Relaxed surfaces of LiO4Zr4N2 (P2/m)

Miller indices refer to the conventional cell with roughly a = 5.6 Å, b = 3.2 Å, c = 7.7 Å, beta = 90.2°. A slab's termination, or an adsorbate's site, needn't be the most stable one. Unless it was free, the lattice is the bulk crystal's, which may come from another functional.

A (001) slab (4 Li, 8 N, 16 O and 16 Zr atoms), relaxed in RPBE with the first 26 atoms held:
44
Lattice="5.6206 0 0 0 6.4812 0 0 0 30.7258" pbc="T T F"
N 5.549 0 11.431
N 2.739 1.62 11.431
N 5.549 3.241 11.431
N 2.739 4.861 11.431
Zr 4.579 1.62 12.73
Zr 4.579 4.861 12.73
Zr 1.824 0 12.783
Zr 1.824 3.241 12.783
O 3.765 0 13.864
O 0.789 1.62 13.919
O 3.765 3.241 13.864
O 0.789 4.861 13.919
Li 5.477 0 15.363
Li 5.477 3.241 15.363
O 4.545 1.62 16.807
O 4.545 4.861 16.807
O 1.569 0 16.862
O 1.569 3.241 16.862
Zr 3.51 0 17.943
Zr 3.51 3.241 17.943
Zr 0.754 1.62 17.996
Zr 0.754 4.861 17.996
N 5.406 0 19.294
N 2.595 1.62 19.294
N 5.406 3.241 19.294
N 2.595 4.861 19.294
Li 5.532 0 7.942
O 1.671 0 8.939
O 4.667 1.531 8.948
O 4.667 4.951 8.948
O 1.811 3.241 9.045
Zr 3.608 0 10.117
Zr 0.893 1.643 10.122
Zr 3.7 3.241 10.053
Zr 0.893 4.838 10.122
Zr 4.44 1.597 20.604
Zr 1.726 3.241 20.608
Zr 4.44 4.884 20.604
Zr 1.634 0 20.673
O 3.523 0 21.681
O 0.667 1.71 21.778
O 3.662 3.241 21.787
O 0.667 4.771 21.778
Li 5.422 3.241 22.784

A (001) slab (4 Li, 8 N, 16 O and 16 Zr atoms), relaxed in RPBE with the first 23 atoms held:
44
Lattice="5.6206 0 0 0 6.4812 0 0 0 30.7258" pbc="T T F"
Li 5.532 0 6.692
O 1.671 0 7.689
O 4.667 1.531 7.698
O 4.667 4.951 7.698
O 1.811 3.241 7.795
Zr 3.7 3.241 8.803
Zr 3.608 0 8.867
Zr 0.893 1.643 8.872
Zr 0.893 4.838 8.872
N 5.549 0 10.181
N 2.739 1.62 10.181
N 5.549 3.241 10.181
N 2.739 4.861 10.181
Zr 1.824 0 11.533
Zr 4.579 1.62 11.48
Zr 1.824 3.241 11.533
Zr 4.579 4.861 11.48
O 3.765 0 12.614
O 3.765 3.241 12.614
O 0.789 1.62 12.669
O 0.789 4.861 12.669
Li 5.477 0 14.113
Li 5.477 3.241 14.113
O 1.477 0 15.603
O 4.482 1.668 15.556
O 1.53 3.241 15.648
O 4.482 4.814 15.556
Zr 3.431 3.241 16.626
Zr 3.451 0 16.748
Zr 0.658 1.591 16.762
Zr 0.658 4.891 16.762
N 2.523 1.636 18.045
N 5.299 3.241 18.039
N 2.523 4.845 18.045
N 5.337 0 18.056
Zr 1.53 0 19.425
Zr 4.37 1.575 19.356
Zr 1.676 3.241 19.389
Zr 4.37 4.906 19.356
O 3.425 0 20.44
O 0.59 1.735 20.534
O 3.561 3.241 20.532
O 0.59 4.747 20.534
Li 5.322 3.241 21.531

A (001) slab with H added as an adsorbate (1 H, 8 Li, 16 N, 32 O and 32 Zr atoms), relaxed in RPBE with the first 46 atoms held:
89
Lattice="5.6206 6.4812 0 -5.6206 6.4812 0 0 0 30.7258" pbc="T T F"
Li -0.089 6.481 6.692
Li 5.532 6.481 6.692
O -0.953 1.531 7.698
O -0.953 4.951 7.698
O -3.949 6.481 7.689
O 1.671 6.481 7.689
O -0.953 8.012 7.698
O -0.953 11.432 7.698
O 1.811 3.241 7.795
O 1.811 9.722 7.795
Zr -1.921 3.241 8.803
Zr -1.921 9.722 8.803
Zr 0.893 1.643 8.872
Zr 0.893 4.838 8.872
Zr -2.013 6.481 8.867
Zr 3.608 6.481 8.867
Zr 0.893 8.125 8.872
Zr 0.893 11.319 8.872
N -0.072 3.241 10.181
N -2.882 4.861 10.181
N 2.739 4.861 10.181
N -0.072 6.481 10.181
N 5.549 6.481 10.181
N -2.882 8.102 10.181
N 2.739 8.102 10.181
N -0.072 9.722 10.181
Zr -1.041 1.62 11.48
Zr 1.824 3.241 11.533
Zr -1.041 4.861 11.48
Zr -3.797 6.481 11.533
Zr 1.824 6.481 11.533
Zr -1.041 8.102 11.48
Zr 1.824 9.722 11.533
Zr -1.041 11.342 11.48
O -1.856 3.241 12.614
O -1.856 6.481 12.614
O 3.765 6.481 12.614
O -1.856 9.722 12.614
O 0.789 1.62 12.669
O 0.789 4.861 12.669
O 0.789 8.102 12.669
O 0.789 11.342 12.669
Li -0.143 3.241 14.113
Li -0.143 6.481 14.113
Li 5.477 6.481 14.113
Li -0.143 9.722 14.113
O -1.233 1.607 15.567
O 1.393 3.218 15.634
O -1.298 4.821 15.562
O 1.353 6.481 15.57
O -1.298 8.141 15.562
O 1.393 9.745 15.634
O -1.233 11.356 15.567
O -4.249 6.481 15.666
Zr -2.298 3.196 16.584
Zr -2.298 9.767 16.584
Zr -2.28 6.481 16.724
Zr 3.253 6.481 16.672
Zr 0.559 1.594 16.816
Zr 0.518 4.876 16.799
Zr 0.518 8.086 16.799
Zr 0.559 11.368 16.816
N -0.464 3.217 18.036
N -3.181 4.789 17.976
N 2.429 4.861 18.021
N -0.442 6.481 18.037
N 5.154 6.481 18.035
N 2.429 8.101 18.021
N -3.181 8.174 17.976
N -0.464 9.746 18.036
Zr 1.528 3.275 19.34
Zr -1.391 4.897 19.299
Zr 4.214 4.877 19.334
Zr -1.391 8.066 19.299
Zr 4.214 8.086 19.334
Zr 1.528 9.688 19.34
Zr 1.397 6.481 19.396
O 3.335 6.481 20.421
O -2.202 3.264 20.522
O 0.447 4.748 20.528
O -2.376 6.481 20.544
O 0.447 8.215 20.528
O -2.202 9.699 20.522
O 0.434 1.733 20.707
O 0.434 11.229 20.707
Zr -4.253 6.481 21.118
Li -0.486 3.356 21.563
Li -0.486 9.606 21.563
H -4.179 6.481 23.01

A (001) slab with H added as an adsorbate (1 H, 8 Li, 16 N, 32 O and 32 Zr atoms), relaxed in RPBE with the first 46 atoms held:
89
Lattice="5.6206 6.4812 0 -5.6206 6.4812 0 0 0 30.7258" pbc="T T F"
Li -0.089 6.481 6.692
Li 5.532 6.481 6.692
O -0.953 1.531 7.698
O -0.953 4.951 7.698
O -3.949 6.481 7.689
O 1.671 6.481 7.689
O -0.953 8.012 7.698
O -0.953 11.432 7.698
O 1.811 3.241 7.795
O 1.811 9.722 7.795
Zr -1.921 3.241 8.803
Zr -1.921 9.722 8.803
Zr 0.893 1.643 8.872
Zr 0.893 4.838 8.872
Zr -2.013 6.481 8.867
Zr 3.608 6.481 8.867
Zr 0.893 8.125 8.872
Zr 0.893 11.319 8.872
N -0.072 3.241 10.181
N -2.882 4.861 10.181
N 2.739 4.861 10.181
N -0.072 6.481 10.181
N 5.549 6.481 10.181
N -2.882 8.102 10.181
N 2.739 8.102 10.181
N -0.072 9.722 10.181
Zr -1.041 1.62 11.48
Zr 1.824 3.241 11.533
Zr -1.041 4.861 11.48
Zr -3.797 6.481 11.533
Zr 1.824 6.481 11.533
Zr -1.041 8.102 11.48
Zr 1.824 9.722 11.533
Zr -1.041 11.342 11.48
O -1.856 3.241 12.614
O -1.856 6.481 12.614
O 3.765 6.481 12.614
O -1.856 9.722 12.614
O 0.789 1.62 12.669
O 0.789 4.861 12.669
O 0.789 8.102 12.669
O 0.789 11.342 12.669
Li -0.143 3.241 14.113
Li -0.143 6.481 14.113
Li 5.477 6.481 14.113
Li -0.143 9.722 14.113
O -1.154 1.655 15.561
O 1.527 3.27 15.621
O -1.136 4.843 15.554
O -4.134 6.492 15.618
O 1.516 6.492 15.614
O -1.136 8.143 15.554
O 1.527 9.714 15.621
O -1.154 11.332 15.561
Zr -2.188 3.276 16.647
Zr -2.188 9.709 16.647
Zr 3.472 6.492 16.714
Zr 0.675 1.623 16.768
Zr 0.659 4.893 16.756
Zr -2.169 6.492 16.759
Zr 0.659 8.091 16.756
Zr 0.675 11.361 16.768
N -0.301 3.244 18.035
N -3.099 4.862 18.036
N 2.532 4.876 18.041
N 5.305 6.492 18.036
N -3.099 8.123 18.036
N 2.532 8.109 18.041
N -0.3 9.741 18.035
N -0.251 6.492 18.052
Zr -1.225 4.85 19.287
Zr -1.225 8.134 19.287
Zr -1.232 1.603 19.366
Zr 1.682 3.243 19.367
Zr -4.122 6.492 19.361
Zr 1.682 9.742 19.367
Zr -1.232 11.382 19.366
Zr 1.522 6.493 19.456
O 3.433 6.492 20.42
O 0.599 1.744 20.55
O 0.609 4.791 20.546
O 0.609 8.194 20.546
O 0.599 11.241 20.55
O -2.04 3.252 20.556
O -2.176 6.493 20.629
O -2.04 9.733 20.556
Li -0.27 3.263 21.506
Li -0.269 9.722 21.506
H -2.179 6.492 21.598

A (001) slab (8 Li, 16 N, 32 O and 32 Zr atoms), relaxed in RPBE with the first 46 atoms held:
88
Lattice="5.6206 6.4812 0 -5.6206 6.4812 0 0 0 30.7258" pbc="T T F"
Li -0.089 6.481 6.692
Li 5.532 6.481 6.692
O -0.953 1.531 7.698
O -0.953 4.951 7.698
O -3.949 6.481 7.689
O 1.671 6.481 7.689
O -0.953 8.012 7.698
O -0.953 11.432 7.698
O 1.811 3.241 7.795
O 1.811 9.722 7.795
Zr -1.921 3.241 8.803
Zr -1.921 9.722 8.803
Zr 0.893 1.643 8.872
Zr 0.893 4.838 8.872
Zr -2.013 6.481 8.867
Zr 3.608 6.481 8.867
Zr 0.893 8.125 8.872
Zr 0.893 11.319 8.872
N -0.072 3.241 10.181
N -2.882 4.861 10.181
N 2.739 4.861 10.181
N -0.072 6.481 10.181
N 5.549 6.481 10.181
N -2.882 8.102 10.181
N 2.739 8.102 10.181
N -0.072 9.722 10.181
Zr -1.041 1.62 11.48
Zr 1.824 3.241 11.533
Zr -1.041 4.861 11.48
Zr -3.797 6.481 11.533
Zr 1.824 6.481 11.533
Zr -1.041 8.102 11.48
Zr 1.824 9.722 11.533
Zr -1.041 11.342 11.48
O -1.856 3.241 12.614
O -1.856 6.481 12.614
O 3.765 6.481 12.614
O -1.856 9.722 12.614
O 0.789 1.62 12.669
O 0.789 4.861 12.669
O 0.789 8.102 12.669
O 0.789 11.342 12.669
Li -0.143 3.241 14.113
Li -0.143 6.481 14.113
Li 5.477 6.481 14.113
Li -0.143 9.722 14.113
O -1.255 1.611 15.572
O 1.373 3.222 15.641
O -1.312 4.821 15.569
O 1.33 6.481 15.58
O -1.312 8.141 15.569
O 1.373 9.741 15.641
O -1.255 11.352 15.572
O -4.269 6.481 15.658
Zr -2.316 3.195 16.594
Zr -2.316 9.768 16.594
Zr -2.306 6.481 16.725
Zr 3.238 6.481 16.682
Zr 0.538 1.59 16.821
Zr 0.498 4.874 16.802
Zr 0.498 8.088 16.802
Zr 0.538 11.373 16.821
N -0.483 3.221 18.043
N -3.202 4.799 17.979
N 2.409 4.857 18.033
N -0.46 6.481 18.044
N 5.129 6.481 18.023
N 2.409 8.106 18.033
N -3.202 8.163 17.979
N -0.483 9.741 18.043
Zr -1.415 4.898 19.308
Zr 4.205 4.876 19.347
Zr -1.415 8.065 19.308
Zr 4.205 8.086 19.347
Zr 1.502 3.264 19.352
Zr 1.384 6.481 19.406
Zr 1.502 9.698 19.352
O 3.307 6.481 20.428
O -2.225 3.261 20.524
O 0.429 4.755 20.529
O 0.429 8.207 20.529
O -2.225 9.701 20.524
O -2.366 6.481 20.568
O 0.398 1.767 20.756
O 0.398 11.195 20.756
Zr -4.288 6.481 20.992
Li -0.502 3.365 21.574
Li -0.502 9.598 21.574
